Relaxed surfaces of Y4NiS3 (R-3m)

Miller indices refer to the conventional cell with roughly a = 3.9 Å, c = 38.9 Å. A slab's termination, or an adsorbate's site, needn't be the most stable one. Unless it was free, the lattice is the bulk crystal's, which may come from another functional.

A (01-18) slab (4 Ni, 12 S and 16 Y atoms, net moment 0.4 μB), relaxed in r2SCAN:
32
Lattice="3.864 0 0 0 16.0134 0 0 0 23.7406" pbc="T T F"
S 0 4.311 7.476
S 0 8.194 7.533
S 0 0.373 7.685
Ni 0 12.375 7.735
Y 1.932 6.258 7.791
Y 1.932 2.383 7.883
Y 1.932 10.347 7.938
Y 1.932 14.233 7.868
Y 0 4.346 10.344
S 1.932 6.322 10.432
Y 0 12.311 10.44
Y 0 0.479 10.523
S 1.932 2.415 10.514
Y 0 8.419 10.457
Ni 1.932 10.336 10.569
S 1.932 14.501 10.589
S 0 0.546 13.226
Y 1.932 2.481 13.217
S 0 4.473 13.152
Ni 0 8.638 13.171
Y 1.932 6.663 13.301
Y 1.932 10.555 13.284
S 0 12.651 13.309
Y 1.932 14.628 13.397
Y 0 8.626 15.803
Y 0 0.577 15.857
Y 0 4.741 15.872
Y 0 12.715 15.949
Ni 1.932 6.598 16.005
S 1.932 2.588 16.056
S 1.932 10.78 16.207
S 1.932 14.663 16.264

A (0 1 -1 11) slab (5 Ni, 15 S and 20 Y atoms, net moment 0.2 μB), relaxed in r2SCAN with the first 14 atoms held:
40
Lattice="3.864 0 0 1.932 18.0927 0 0 0 27.1779" pbc="T T F"
Y 1.932 11.565 11.629
Ni 3.864 13.492 11.89
Y 1.932 15.419 12.15
S 3.864 17.517 12.568
Y 3.864 1.371 12.847
S 1.932 3.311 13.119
Y 3.864 5.252 13.392
S 1.932 7.198 13.67
Y 3.864 9.296 14.089
Ni 1.932 11.223 14.349
Y 3.864 13.15 14.609
S 1.932 15.248 15.028
Y 3.864 17.194 15.306
S 3.864 1.042 15.579
S 1.932 4.26 7.652
Y 3.864 6.015 8.061
S 1.932 8.03 8.053
Y 3.865 9.886 8.658
S 1.933 11.804 8.659
Y 3.865 13.83 9.317
Ni 1.932 15.831 9.488
Y 3.864 17.645 9.827
S 3.864 1.651 10.091
Y 1.932 3.648 10.256
S 3.864 5.587 10.682
Y 1.933 7.553 10.894
S 3.865 9.495 11.26
Y 1.932 2.932 15.888
S 3.864 4.914 16.095
Y 1.933 7.055 16.549
Ni 3.864 9.027 16.806
Y 1.931 10.981 17.027
S 3.863 13.025 17.598
Y 1.932 14.942 17.627
Y 3.864 0.682 18.163
S 3.864 16.808 18.196
S 1.932 2.57 18.719
Y 3.864 4.638 18.808
Ni 1.932 6.454 19.273
Y 3.864 8.242 19.279

A (01-15) slab (8 Ni, 24 S and 32 Y atoms, net moment 1.6 μB), relaxed in r2SCAN:
64
Lattice="3.864 0 0 0 28.8378 0 0 0 27.6433" pbc="T T F"
Ni 0 28.691 7.656
S 1.932 10.344 8.308
Y 0 12.313 8.343
S 0 24.763 8.327
Y 1.932 26.923 8.31
S 1.932 6.556 9.01
Y 0 8.509 8.965
S 0 20.988 9.017
Y 1.932 22.934 8.967
Y 0 4.753 9.73
Y 1.932 19.189 9.745
S 1.932 2.786 9.921
S 0 17.194 9.907
Y 0 0.585 10.204
Y 1.932 15.082 10.365
Ni 0 13.151 10.705
Ni 1.932 27.5 10.847
Y 1.932 11.212 11.203
Y 0 25.586 11.168
S 0 9.108 11.532
S 1.932 23.522 11.542
Y 1.932 7.16 11.824
Y 0 21.571 11.826
S 0 5.279 12.319
S 1.932 19.696 12.329
Y 1.932 3.352 12.66
Y 0 17.775 12.67
S 0 1.458 13.07
S 1.932 15.855 13.072
Y 0 13.734 13.367
Y 1.932 28.231 13.399
Ni 0 26.277 13.78
Ni 1.932 11.802 13.863
Y 0 9.848 14.244
Y 1.932 24.345 14.276
S 1.932 7.783 14.574
S 0 22.224 14.572
Y 0 5.89 14.983
Y 1.932 20.304 14.974
S 1.932 3.963 15.325
S 0 18.384 15.315
Y 0 2.082 15.819
Y 1.932 16.509 15.818
S 1.932 0.133 16.112
S 0 14.557 16.101
Y 0 26.867 16.44
Y 1.932 12.494 16.475
Ni 0 10.579 16.796
Ni 1.932 24.928 16.938
Y 0 22.998 17.278
Y 1.932 8.657 17.439
S 0 6.456 17.723
S 1.932 20.885 17.736
Y 1.932 4.488 17.913
Y 0 18.89 17.898
S 0 2.685 18.633
S 1.932 17.091 18.626
Y 1.932 0.733 18.678
Y 0 15.145 18.677
Y 0 11.156 19.333
S 1.932 13.316 19.317
Y 1.932 25.766 19.3
S 0 27.736 19.336
Ni 1.932 9.388 19.987
